Relaxed structures: ScZnIn

One point defect at a time was put into ScZnIn: Sc vacancy; Zn interstitial. The perfect cell has 36 atoms. Its lattice was held, and the atoms relaxed.

A neutral Sc vacancy in ScZnIn (P63mc), 36-atom cell, relaxed in r2SCAN:
{"group": "P31m", "cell": {"a": 7.78, "c": 13.79}, "sites": [["In", "3c", 0, 0.3191, 0.106], ["In", "3c", 0, 0.3328, 0.6128], ["In", "3c", 0, 0.6658, 0.3608], ["In", "3c", 0, 0.6686, 0.8642], ["Sc", "1a", 0, 0, 0.2469], ["Sc", "1a", 0, 0, 0.4998], ["Sc", "1a", 0, 0, 0.7536], ["Sc", "2b", "1/3", "2/3", 0.0004], ["Sc", "2b", "1/3", "2/3", 0.2466], ["Sc", "2b", "1/3", "2/3", 0.5005], ["Sc", "2b", "1/3", "2/3", 0.7531], ["Zn", "3c", 0, 0.3325, 0.9035], ["Zn", "3c", 0, 0.3329, 0.4063], ["Zn", "3c", 0, 0.6589, 0.1545], ["Zn", "3c", 0, 0.6657, 0.6572]]}

A neutral Sc vacancy in ScZnIn (P63mc), 36-atom cell, relaxed in PBEsol:
{"group": "P31m", "cell": {"a": 7.735, "c": 13.541}, "sites": [["In", "3c", 0, 0.3179, 0.1069], ["In", "3c", 0, 0.333, 0.6145], ["In", "3c", 0, 0.666, 0.3626], ["In", "3c", 0, 0.6693, 0.8662], ["Sc", "1a", 0, 0, 0.2482], ["Sc", "1a", 0, 0, 0.5007], ["Sc", "1a", 0, 0, 0.7536], ["Sc", "2b", "1/3", "2/3", 0.0014], ["Sc", "2b", "1/3", "2/3", 0.2477], ["Sc", "2b", "1/3", "2/3", 0.5012], ["Sc", "2b", "1/3", "2/3", 0.7539], ["Zn", "3c", 0, 0.3329, 0.404], ["Zn", "3c", 0, 0.334, 0.9006], ["Zn", "3c", 0, 0.6573, 0.1525], ["Zn", "3c", 0, 0.666, 0.6548]]}

A neutral Zn interstitial in ScZnIn (P63mc), 36-atom cell, relaxed in r2SCAN:
{"group": "P31m", "cell": {"a": 7.78, "c": 13.79}, "sites": [["In", "1a", 0, 0, 0.1273], ["In", "1a", 0, 0, 0.5841], ["In", "2b", "1/3", "2/3", 0.1129], ["In", "2b", "1/3", "2/3", 0.6116], ["In", "3c", 0, 0.3239, 0.8664], ["In", "3c", 0, 0.3349, 0.3609], ["Sc", "3c", 0, 0.645, 0.7472], ["Sc", "3c", 0, 0.6598, 0.4951], ["Sc", "3c", 0, 0.6599, 0.0037], ["Sc", "3c", 0, 0.6657, 0.25], ["Zn", "1a", 0, 0, 0.387], ["Zn", "1a", 0, 0, 0.7681], ["Zn", "1a", 0, 0, 0.9385], ["Zn", "2b", "1/3", "2/3", 0.4035], ["Zn", "2b", "1/3", "2/3", 0.9022], ["Zn", "3c", 0, 0.3221, 0.6513], ["Zn", "3c", 0, 0.3359, 0.1555]]}

A neutral Zn interstitial in ScZnIn (P63mc), 36-atom cell, relaxed in PBEsol:
{"group": "P31m", "cell": {"a": 7.735, "c": 13.541}, "sites": [["In", "1a", 0, 0, 0.1312], ["In", "1a", 0, 0, 0.5807], ["In", "2b", "1/3", "2/3", 0.1142], ["In", "2b", "1/3", "2/3", 0.613], ["In", "3c", 0, 0.323, 0.8678], ["In", "3c", 0, 0.3344, 0.3623], ["Sc", "3c", 0, 0.6444, 0.7484], ["Sc", "3c", 0, 0.658, 0.4959], ["Sc", "3c", 0, 0.6596, 0.0046], ["Sc", "3c", 0, 0.6645, 0.2508], ["Zn", "1a", 0, 0, 0.3815], ["Zn", "1a", 0, 0, 0.7669], ["Zn", "1a", 0, 0, 0.9401], ["Zn", "2b", "1/3", "2/3", 0.4012], ["Zn", "2b", "1/3", "2/3", 0.9003], ["Zn", "3c", 0, 0.3209, 0.6496], ["Zn", "3c", 0, 0.3356, 0.1532]]}
